Relaxed crystal structures

Ba2Cd (I4/mcm), relaxed in r2SCAN:
{"group": "I4/mcm", "cell": {"a": 8.496, "c": 7.949}, "sites": [["Cd", "4a", 0, 0, 0.25], ["Ba", "8h", 0.1938, 0.6938, 0]]}

Ba2Mg (I4/mcm), relaxed in r2SCAN:
{"group": "I4/mcm", "cell": {"a": 8.947, "c": 7.962}, "sites": [["Mg", "4a", 0, 0, 0.25], ["Ba", "8h", 0.1787, 0.6787, 0]]}

HfBi2 (I4/mcm), relaxed in r2SCAN:
{"group": "I4/mcm", "cell": {"a": 7.134, "c": 6.196}, "sites": [["Hf", "4a", 0, 0, 0.25], ["Bi", "8h", 0.1523, 0.6523, 0]]}

SrPo2 (I4/mcm), relaxed in r2SCAN:
{"group": "I4/mcm", "cell": {"a": 7.252, "c": 8.748}, "sites": [["Sr", "4a", 0, 0, 0.25], ["Po", "8h", 0.1466, 0.6466, 0]]}

AgTl2 (I4/mcm), relaxed in r2SCAN:
{"group": "I4/mcm", "cell": {"a": 7.265, "c": 5.751}, "sites": [["Ag", "4a", 0, 0, 0.25], ["Tl", "8h", 0.1547, 0.6547, 0]]}
